Relaxed structures from a DFT study of these cases:
- the reaction Zr(NMe2)3* + F* + HNMe2(g) → Zr(NMe2)4* + HF(g) at a top Zr atom (originally bonded to already come out onto the surface, 6.4 Å from its site, and has 6 F) on fluorinated monoclinic ZrO2(-111), with 18.0 F per nm²
- the reaction Zr(NMe2)4* → Zr vacancy + Zr(NMe2)4(g) at a top Zr atom (originally bonded to already come out onto the surface, 6.4 Å from its site, and has 6 F) on fluorinated monoclinic ZrO2(-111), with 18.0 F per nm²
- the reaction Zr* + 4 F* → Zr vacancy + ZrF4(g) at a top Zr atom (originally bonded to already come out onto the surface, 6.4 Å from its site, and has 6 F) on fluorinated monoclinic ZrO2(-111), with 18.0 F per nm²
- the reaction Zr* + 4 F* + 4 HNMe2(g) → Zr vacancy + Zr(NMe2)4(g) + 4 HF(g) at a top Zr atom (originally bonded to already come out onto the surface, 6.4 Å from its site, and has 6 F) on fluorinated monoclinic ZrO2(-111), with 18.0 F per nm²
- the reaction Zr(NMe2)3* + F* + Ga(NMe2)3(g) → Zr(NMe2)4* + GaF(NMe2)2(g) at a top Zr atom (originally bonded to already come out onto the surface, 6.4 Å from its site, and has 6 F) on fluorinated monoclinic ZrO2(-111), with 18.0 F per nm²
- the reaction Zr* + 4 F* + 4 Ga(NMe2)3(g) → Zr vacancy + Zr(NMe2)4(g) + 4 GaF(NMe2)2(g) at a top Zr atom (originally bonded to already come out onto the surface, 6.4 Å from its site, and has 6 F) on fluorinated monoclinic ZrO2(-111), with 18.0 F per nm²
- a top Zr atom (originally bonded to already come out onto the surface, 6.4 Å from its site, and has 6 F) carrying 3 NMe2 (the surface has 3 F fewer) on fluorinated monoclinic ZrO2(-111), with 18.0 F per nm²
- a top Zr atom (originally bonded to already come out onto the surface, 6.4 Å from its site, and has 6 F) carrying 4 NMe2 (the surface has 4 F fewer) on fluorinated monoclinic ZrO2(-111), with 18.0 F per nm²

They can include metastable forms and reference structures, such as a clean host or a free molecule. Learned potentials proposed many of the starting structures, and made any amorphous part.

A slab (C8F44H24N4O48Zr36), relaxed in r2SCAN+rVV10 with the first 48 atoms held:
164
Lattice="11.9703 0 0 -4.9808 11.1149 0 0 0 30" pbc="T T F"
F 9.416 1.998 6.005
F 3.769 5.708 6.004
F -1.879 9.416 6
F 6.556 1.361 6.582
F 0.907 5.067 6.582
F 7.224 8.771 6.582
F 2.499 2.951 6.812
F 8.819 6.657 6.812
F 3.168 10.36 6.813
F -0.054 2.424 6.918
F 6.268 6.127 6.92
F 0.618 9.832 6.919
F 1.662 0.015 7.116
F 7.983 3.722 7.116
F 2.332 7.427 7.116
F 10.669 0.321 7.457
F 5.018 4.027 7.457
F -0.633 7.733 7.457
Zr 9.733 2.516 7.792
Zr 4.082 6.221 7.793
Zr -1.568 9.925 7.79
O 4.276 0.652 7.855
O -1.375 4.358 7.854
O 4.945 8.062 7.856
Zr 6.382 0.217 8.083
Zr 0.73 3.923 8.081
Zr 7.05 7.628 8.082
Zr 3.832 2.529 8.253
Zr -1.818 6.235 8.253
Zr 4.502 9.94 8.254
F 8.421 0.907 8.529
F 2.77 4.612 8.528
F -2.88 8.319 8.529
Zr 0.496 0.382 8.725
Zr 6.815 4.087 8.724
Zr 1.165 7.793 8.724
F 1.828 2.098 8.913
F 8.149 5.802 8.914
F 2.499 9.507 8.915
O 5.924 2.207 8.965
O 0.273 5.912 8.964
O 6.593 9.617 8.966
O -0.662 2.122 9.224
O 5.658 5.827 9.225
O 0.008 9.533 9.225
O 8.57 3.279 9.473
O 2.92 6.984 9.473
O -2.73 10.69 9.473
O 3.851 2.965 10.211
O -1.81 6.653 10.208
O 4.529 10.392 10.191
O 6.673 0.239 10.534
O 1.011 3.95 10.54
O 7.339 7.627 10.57
O 0.227 0.306 10.828
O 6.551 4.008 10.823
O 0.898 7.707 10.838
Zr 6.226 9.437 11.149
Zr 5.566 2.02 11.151
Zr -0.127 5.741 11.157
O 4.244 0.469 11.256
Zr -0.256 2.363 11.29
O -1.404 4.145 11.332
Zr 6.036 6.067 11.35
O 4.908 7.865 11.268
Zr 0.385 9.789 11.342
Zr 8.608 3.529 11.5
Zr 2.971 7.263 11.503
O 9.762 1.746 11.621
O 4.062 5.44 11.601
O -1.566 9.153 11.59
Zr -2.69 10.99 11.55
Zr 8.457 0.172 11.77
Zr 2.805 3.82 11.798
Zr -2.835 7.577 11.803
O 1.741 1.924 12.089
O 8.1 5.56 12.107
O 2.457 9.307 12.055
O 7.342 2.004 12.348
O 1.669 5.686 12.368
O -3.968 9.403 12.354
O 4.544 2.904 12.722
O -1.154 6.575 12.717
O 5.153 10.275 12.672
F -0.206 2.753 13.385
O 6.023 6.401 13.406
O 0.475 10.214 13.382
O 2.694 0.079 13.633
F 8.866 3.689 13.694
O 3.257 7.43 13.686
O 8.128 0.032 13.888
O -3.242 7.452 13.913
O 2.461 3.746 13.952
F 0.765 7.632 14.118
Zr 2.139 9.311 14.139
Zr 7.722 5.536 14.171
O 0.145 0.16 14.252
Zr 1.413 1.742 14.318
O 6.572 3.865 14.543
Zr 2.111 5.762 14.455
F 6.238 8.831 14.577
Zr -3.571 9.505 14.603
Zr 4.61 3.357 14.736
Zr 5.212 10.845 14.696
Zr 7.616 2.037 14.804
Zr -1.236 7.058 14.793
O 5.699 1.41 14.883
F 9.76 1.7 14.898
F 0.183 5.326 14.871
O -1.515 9.05 14.893
O 4.087 5.317 15.116
Zr -0.716 10.95 15.128
Zr 4.9 7.179 15.165
F 3.294 1.832 15.352
F 9.465 5.507 15.355
F 3.922 9.191 15.358
F 6.781 6.429 15.766
F 1.013 9.772 15.78
F -2.873 10.994 15.929
F 0.791 2.517 15.956
F 2.363 7.013 16.005
F 7.715 0.497 16.28
F -3.842 8.65 16.302
F 5.735 10.664 16.539
F -0.643 7.079 16.618
F 5.002 3.041 16.75
N 7.889 2.859 16.885
H 6.611 4.55 17.045
F 4.862 7.411 17.045
H 8.351 4.932 17.066
H 9.988 3.107 17.158
N 4.395 0.163 17.374
H 9.438 1.443 17.383
C 7.588 4.217 17.37
C 9.172 2.483 17.54
H 3.18 1.919 17.62
H 0.191 9.301 17.73
H -1.583 9.425 17.729
H 3.746 10.269 17.711
Zr 6.331 1.343 17.826
C -0.649 9.928 18.008
H 2.392 0.406 18.067
C 3.34 0.947 18.074
H 7.585 4.22 18.463
H 2.789 8.993 18.474
H 9.099 2.659 18.619
C 3.214 9.997 18.614
H 4.312 3.499 18.861
N 2.178 10.963 18.955
H 3.63 1.091 19.121
H -0.653 10.035 19.095
H 3.952 9.925 19.424
N 6.068 2.502 19.5
C 5.048 3.529 19.66
H 5.492 4.535 19.663
H 1.271 9.572 20.258
C 1.637 10.607 20.259
H 5.794 0.148 20.545
H 7.804 1.855 20.499
C 7.011 2.593 20.601
H 4.524 3.4 20.617
H 7.471 3.591 20.646
H 2.411 10.671 21.036
H 6.508 2.433 21.565

A slab (C8F44H24N4O48Zr36), relaxed in r2SCAN+rVV10 with the first 48 atoms held:
164
Lattice="11.9703 0 0 -4.9808 11.1149 0 0 0 30" pbc="T T F"
F 9.416 1.998 6.005
F 3.769 5.708 6.004
F -1.879 9.416 6
F 6.556 1.361 6.582
F 0.907 5.067 6.582
F 7.224 8.771 6.582
F 2.499 2.951 6.812
F 8.819 6.657 6.812
F 3.168 10.36 6.813
F -0.054 2.424 6.918
F 6.268 6.127 6.92
F 0.618 9.832 6.919
F 1.662 0.015 7.116
F 7.983 3.722 7.116
F 2.332 7.427 7.116
F 10.669 0.321 7.457
F 5.018 4.027 7.457
F -0.633 7.733 7.457
Zr 9.733 2.516 7.792
Zr 4.082 6.221 7.793
Zr -1.568 9.925 7.79
O 4.276 0.652 7.855
O -1.375 4.358 7.854
O 4.945 8.062 7.856
Zr 6.382 0.217 8.083
Zr 0.73 3.923 8.081
Zr 7.05 7.628 8.082
Zr 3.832 2.529 8.253
Zr -1.818 6.235 8.253
Zr 4.502 9.94 8.254
F 8.421 0.907 8.529
F 2.77 4.612 8.528
F -2.88 8.319 8.529
Zr 0.496 0.382 8.725
Zr 6.815 4.087 8.724
Zr 1.165 7.793 8.724
F 1.828 2.098 8.913
F 8.149 5.802 8.914
F 2.499 9.507 8.915
O 5.924 2.207 8.965
O 0.273 5.912 8.964
O 6.593 9.617 8.966
O -0.662 2.122 9.224
O 5.658 5.827 9.225
O 0.008 9.533 9.225
O 8.57 3.279 9.473
O 2.92 6.984 9.473
O -2.73 10.69 9.473
O 3.846 2.955 10.204
O -1.812 6.653 10.214
O 4.525 10.392 10.2
O 6.673 0.225 10.533
O 1.008 3.952 10.536
O 7.34 7.635 10.577
O 0.225 0.299 10.829
O 6.552 4.009 10.821
O 0.899 7.704 10.842
Zr 5.565 2.015 11.136
Zr -0.13 5.743 11.166
Zr 6.228 9.44 11.162
O 4.251 0.464 11.285
Zr -0.26 2.361 11.279
O -1.407 4.147 11.327
O 4.911 7.87 11.272
Zr 0.391 9.78 11.341
Zr 6.037 6.072 11.354
Zr 8.61 3.534 11.491
Zr 2.973 7.259 11.507
O 9.761 1.744 11.594
O 4.06 5.444 11.581
O -1.568 9.146 11.58
Zr -2.688 10.972 11.55
Zr 8.466 0.156 11.787
Zr 2.802 3.83 11.787
Zr -2.84 7.572 11.822
O 1.751 1.907 12.074
O 8.083 5.569 12.111
O 2.464 9.304 12.065
O 7.354 1.985 12.311
O 1.667 5.679 12.381
O -3.966 9.402 12.378
O 4.557 2.955 12.686
O -1.163 6.568 12.735
O 5.155 10.288 12.693
F -0.17 2.786 13.348
O 6.015 6.418 13.424
O 0.465 10.143 13.391
O 2.71 0.075 13.652
F 8.831 3.728 13.686
O 3.263 7.421 13.67
O 2.46 3.734 13.936
O -3.253 7.443 13.94
O 3.1 11.096 13.972
Zr 7.688 5.553 14.197
F 0.765 7.582 14.162
Zr 2.148 9.238 14.157
O 0.19 0.124 14.349
Zr 1.424 1.75 14.285
F 9.828 1.691 14.535
Zr 2.105 5.736 14.483
O 5.661 1.408 14.692
Zr 7.603 2.001 14.691
Zr 4.618 3.337 14.705
O 6.582 3.872 14.66
F 6.233 8.834 14.663
Zr -3.536 9.493 14.66
Zr 5.219 10.849 14.737
F 0.151 5.288 14.848
Zr -1.253 7.015 14.824
O -1.48 9.01 14.882
O 4.093 5.31 15.066
Zr -0.664 10.934 15.068
Zr 4.874 7.168 15.217
F 3.259 1.845 15.373
F 3.924 9.197 15.401
F 9.381 5.532 15.469
F 6.73 6.335 15.836
F 1.065 9.81 15.805
F 0.677 2.474 15.886
F 2.482 7.105 15.962
F -2.708 10.902 16.026
H 9.148 3.361 16.207
F -3.838 8.617 16.339
N 7.962 1.636 16.629
F -0.569 7.067 16.617
F 5.578 10.856 16.624
H 1.863 4.601 16.696
F 4.819 3.14 16.776
F 4.579 0.43 17.03
C 8.9 2.679 17.033
F 4.858 7.379 17.102
H 9.855 2.252 17.364
H 2.003 11.064 17.401
H 3.383 4.98 17.566
C 7.647 0.745 17.727
C 2.367 4.616 17.706
H 8.471 3.295 17.832
H 0.229 3.227 18.003
H 8.565 0.299 18.127
N 2.315 3.314 18.3
H 1.808 5.37 18.274
H -1.556 9.761 18.254
Zr 3.92 2 18.43
H 7.15 1.302 18.531
H 5.375 4.64 18.721
C 0.971 3.012 18.778
H 0.877 1.956 19.032
H -3.057 9.825 19.181
C -1.989 10.078 19.201
N 3.193 0.379 19.403
C 5.77 4.149 19.613
H 6.867 4.212 19.563
N 5.329 2.769 19.698
H 0.721 3.612 19.664
H -1.522 9.494 20.005
H 5.449 4.731 20.487
C 2.702 0.839 20.69
H 1.626 0.653 20.81
H 2.853 1.924 20.807
H 6.987 2.121 20.832
H 5.571 1.061 20.897
C 5.887 2.105 20.858
H 3.228 0.353 21.523
H 5.581 2.595 21.794
